Relaxed surfaces of HfSnO4 (Cmmm)

Miller indices refer to the conventional cell with roughly a = 6.9 Å, b = 6.9 Å, c = 3.2 Å. A slab's termination, or an adsorbate's site, needn't be the most stable one. Unless it was free, the lattice is the bulk crystal's, which may come from another functional.

A (100) slab (5 Hf, 20 O and 5 Sn atoms), relaxed in r2SCAN:
30
Lattice="3.2013 0 0 0 6.8309 0 0 0 31.2123" pbc="T T F"
O 1.601 0 7.508
Hf 0 0 8.638
O 0 2.154 8.644
O 0 4.677 8.644
Sn 1.601 3.415 8.926
O 1.601 0 10.138
O 1.601 3.415 10.908
Sn 1.601 0 12.16
O 0 1.342 12.226
O 0 5.489 12.226
Hf 0 3.415 12.277
O 1.601 3.415 13.556
O 1.601 0 14.267
Hf 0 0 15.606
O 0 2.099 15.606
Sn 1.601 3.415 15.606
O 0 4.732 15.606
O 1.601 0 16.945
O 1.601 3.415 17.656
Hf 0 3.415 18.936
O 0 1.342 18.986
O 0 5.489 18.986
Sn 1.601 0 19.052
O 1.601 3.415 20.304
O 1.601 0 21.075
Sn 1.601 3.415 22.287
Hf 0 0 22.574
O 0 2.154 22.568
O 0 4.677 22.568
O 1.601 0 23.704

A (010) slab (5 Hf, 20 O and 5 Sn atoms), relaxed in r2SCAN:
30
Lattice="3.2013 0 0 0 6.7793 0 0 0 31.3089" pbc="T T F"
O 0 0 7.45
Sn 1.601 0 8.612
O 1.601 2.122 8.725
O 1.601 4.657 8.725
Hf 0 3.39 8.981
O 0 0 10.119
O 0 3.39 10.943
Hf 0 0 12.151
O 1.601 1.347 12.224
O 1.601 5.432 12.224
Sn 1.601 3.39 12.306
O 0 3.39 13.573
O 0 0 14.315
Sn 1.601 0 15.654
O 1.601 2.074 15.654
Hf 0 3.39 15.654
O 1.601 4.705 15.654
O 0 0 16.994
O 0 3.39 17.736
Sn 1.601 3.39 19.003
O 1.601 1.347 19.085
O 1.601 5.432 19.085
Hf 0 0 19.158
O 0 3.39 20.366
O 0 0 21.19
Hf 0 3.39 22.328
O 1.601 2.122 22.584
O 1.601 4.657 22.584
Sn 1.601 0 22.697
O 0 0 23.859
